Relaxed crystal structures

Sm11Rh4Hg9 (Cmmm), relaxed in r2SCAN:
{"group": "Cmmm", "cell": {"a": 14.511, "b": 21.813, "c": 3.711}, "sites": [["Sm", "2a", 0, 0, 0], ["Sm", "4g", 0.3035, 0, 0], ["Sm", "4i", 0, 0.1668, 0], ["Sm", "4i", 0, 0.372, 0], ["Sm", "8p", 0.248, 0.1685, 0], ["Rh", "8q", 0.1493, 0.4005, 0.5], ["Hg", "2c", 0.5, 0, 0.5], ["Hg", "8q", 0.1061, 0.2623, 0.5], ["Hg", "8q", 0.1411, 0.0734, 0.5]]}

Sm4MgRh (F-43m), relaxed in r2SCAN:
{"group": "F-43m", "cell": {"a": 13.95}, "sites": [["Sm", "24g", 0.5633, 0.25, 0.25], ["Sm", "24f", 0.1876, 0, 0], ["Sm", "16e", 0.3467, 0.3467, 0.3467], ["Rh", "16e", 0.1421, 0.1421, 0.1421], ["Mg", "16e", 0.5788, 0.5788, 0.5788]]}

SmRhIn (P-62m), relaxed in r2SCAN:
{"group": "P-62m", "cell": {"a": 7.54, "c": 3.992}, "sites": [["Sm", "3f", 0.5904, 0, 0], ["In", "3g", 0.2523, 0, 0.5], ["Rh", "1a", 0, 0, 0], ["Rh", "2d", "1/3", "2/3", 0.5]]}

Sm2RhAg (Fm-3m), relaxed in r2SCAN:
{"group": "Fm-3m", "cell": {"a": 7.152}, "sites": [["Sm", "8c", 0.25, 0.25, 0.25], ["Rh", "4a", 0, 0, 0], ["Ag", "4b", 0.5, 0.5, 0.5]]}

Ca5Sm2Rh (R-3m), relaxed in r2SCAN:
{"group": "R-3m", "cell": {"a": 3.98, "c": 67.786}, "sites": [["Rh", "3a", 0, 0, 0], ["Sm", "6c", 0, 0, 0.3562], ["Ca", "6c", 0, 0, 0.1193], ["Ca", "6c", 0, 0, 0.2612], ["Ca", "3b", 0, 0, 0.5]]}

Ca5Sm2Rh (P-6m2), no spin, relaxed in r2SCAN:
{"group": "P-6m2", "cell": {"a": 3.902, "c": 22.815}, "sites": [["Rh", "1a", 0, 0, 0], ["Sm", "2h", "1/3", "2/3", 0.0756], ["Ca", "2g", 0, 0, 0.2165], ["Ca", "2i", "2/3", "1/3", 0.3576], ["Ca", "1d", "1/3", "2/3", 0.5]]}

Ca5Sm2Rh (R-3m), no spin, relaxed in r2SCAN:
{"group": "R-3m", "cell": {"a": 3.993, "c": 67.235}, "sites": [["Rh", "3a", 0, 0, 0], ["Sm", "6c", 0, 0, 0.3562], ["Ca", "6c", 0, 0, 0.0713], ["Ca", "6c", 0, 0, 0.2144], ["Ca", "3b", 0, 0, 0.5]]}

Ca5Sm2Rh (R-3m), relaxed in r2SCAN:
{"group": "R-3m", "cell": {"a": 4.03, "c": 134.605}, "sites": [["Rh", "6c", 0, 0, 0.3562], ["Sm", "6c", 0, 0, 0.0342], ["Sm", "6c", 0, 0, 0.3218], ["Ca", "6c", 0, 0, 0.1065], ["Ca", "6c", 0, 0, 0.1787], ["Ca", "6c", 0, 0, 0.2508], ["Ca", "6c", 0, 0, 0.3918], ["Ca", "6c", 0, 0, 0.4639]]}

Sr5Sm2Rh (R-3m), relaxed in r2SCAN:
{"group": "R-3m", "cell": {"a": 4.225, "c": 71.172}, "sites": [["Rh", "3a", 0, 0, 0], ["Sm", "6c", 0, 0, 0.353], ["Sr", "6c", 0, 0, 0.0658], ["Sr", "6c", 0, 0, 0.2171], ["Sr", "3b", 0, 0, 0.5]]}

Ca5Sm2Ir (R-3m), relaxed in r2SCAN:
{"group": "R-3m", "cell": {"a": 4.014, "c": 66.69}, "sites": [["Ir", "3a", 0, 0, 0], ["Sm", "6c", 0, 0, 0.3561], ["Ca", "6c", 0, 0, 0.0712], ["Ca", "6c", 0, 0, 0.2144], ["Ca", "3b", 0, 0, 0.5]]}

Ca2SmRh (P3m1), relaxed in r2SCAN:
{"group": "P3m1", "cell": {"a": 4.03, "c": 9.573}, "sites": [["Rh", "1a", 0, 0, 0], ["Sm", "1b", "1/3", "2/3", 0.1477], ["Ca", "1a", 0, 0, 0.4841], ["Ca", "1c", "2/3", "1/3", 0.8261]]}

Ca7Rh (R-3m), no spin, relaxed in r2SCAN:
{"group": "R-3m", "cell": {"a": 3.993, "c": 67.239}, "sites": [["Rh", "3a", 0, 0, 0], ["Ca", "6c", 0, 0, 0.3559], ["Ca", "6c", 0, 0, 0.072], ["Ca", "6c", 0, 0, 0.2141], ["Ca", "3b", 0, 0, 0.5]]}

Ca5Sm2Rh (R-3m), relaxed in PBEsol:
{"group": "R-3m", "cell": {"a": 3.904, "c": 66.525}, "sites": [["Rh", "3a", 0, 0, 0], ["Sm", "6c", 0, 0, 0.357], ["Ca", "6c", 0, 0, 0.1194], ["Ca", "6c", 0, 0, 0.2612], ["Ca", "3b", 0, 0, 0.5]]}

Ca5Sm2Rh (C2/m), relaxed in PBEsol:
{"group": "C2/m", "cell": {"a": 17.054, "b": 3.9, "c": 9.338, "beta": 112.94}, "sites": [["Rh", "2a", 0, 0, 0], ["Sm", "4i", 0.5712, 0, 0.2122], ["Ca", "4i", 0.1425, 0, 0.9263], ["Ca", "4i", 0.2821, 0, 0.3561], ["Ca", "2c", 0, 0, 0.5]]}

Ca5Sm2Rh (C2/m), relaxed in PBEsol:
{"group": "C2/m", "cell": {"a": 38.426, "b": 3.928, "c": 7.664, "beta": 95.07}, "sites": [["Rh", "4i", 0.2864, 0, 0.1644], ["Sm", "4i", 0.7858, 0, 0.908], ["Sm", "4i", 0.7843, 0, 0.4036], ["Ca", "4i", 0.3585, 0, 0.19], ["Ca", "4i", 0.3554, 0, 0.6829], ["Ca", "4i", 0.9291, 0, 0.965], ["Ca", "4i", 0.9294, 0, 0.4721], ["Ca", "4i", 0.4994, 0, 0.2494]]}

Ca5Sm2Rh (P21/m), relaxed in PBEsol:
{"group": "P2_1/m", "cell": {"a": 9.446, "b": 3.927, "c": 16.795, "beta": 112.41}, "sites": [["Rh", "2e", 0.1593, 0.25, 0.9653], ["Sm", "2e", 0.0617, 0.25, 0.1025], ["Sm", "2e", 0.6364, 0.25, 0.9641], ["Ca", "2e", 0.2201, 0.25, 0.8171], ["Ca", "2e", 0.3593, 0.25, 0.5358], ["Ca", "2e", 0.49, 0.25, 0.2491], ["Ca", "2e", 0.7914, 0.25, 0.6792], ["Ca", "2e", 0.926, 0.25, 0.3954]]}

Ca5Sm2Rh (Cmcm), relaxed in PBEsol:
{"group": "Cmcm", "cell": {"a": 5.451, "b": 38.407, "c": 5.51}, "sites": [["Rh", "4c", 0, 0.0379, 0.25], ["Sm", "4c", 0, 0.9654, 0.25], ["Sm", "4c", 0, 0.5338, 0.25], ["Ca", "4c", 0, 0.1096, 0.25], ["Ca", "4c", 0, 0.2496, 0.25], ["Ca", "4c", 0, 0.395, 0.25], ["Ca", "4c", 0, 0.6794, 0.25], ["Ca", "4c", 0, 0.8206, 0.25]]}

Ca5Sm2Rh (C2/m), relaxed in r2SCAN:
{"group": "C2/m", "cell": {"a": 39.176, "b": 3.988, "c": 7.804, "beta": 95.11}, "sites": [["Rh", "4i", 0.2861, 0, 0.1622], ["Sm", "4i", 0.7856, 0, 0.9098], ["Sm", "4i", 0.7843, 0, 0.3968], ["Ca", "4i", 0.3581, 0, 0.1881], ["Ca", "4i", 0.3555, 0, 0.6819], ["Ca", "4i", 0.929, 0, 0.9645], ["Ca", "4i", 0.9292, 0, 0.471], ["Ca", "4i", 0.4994, 0, 0.2493]]}
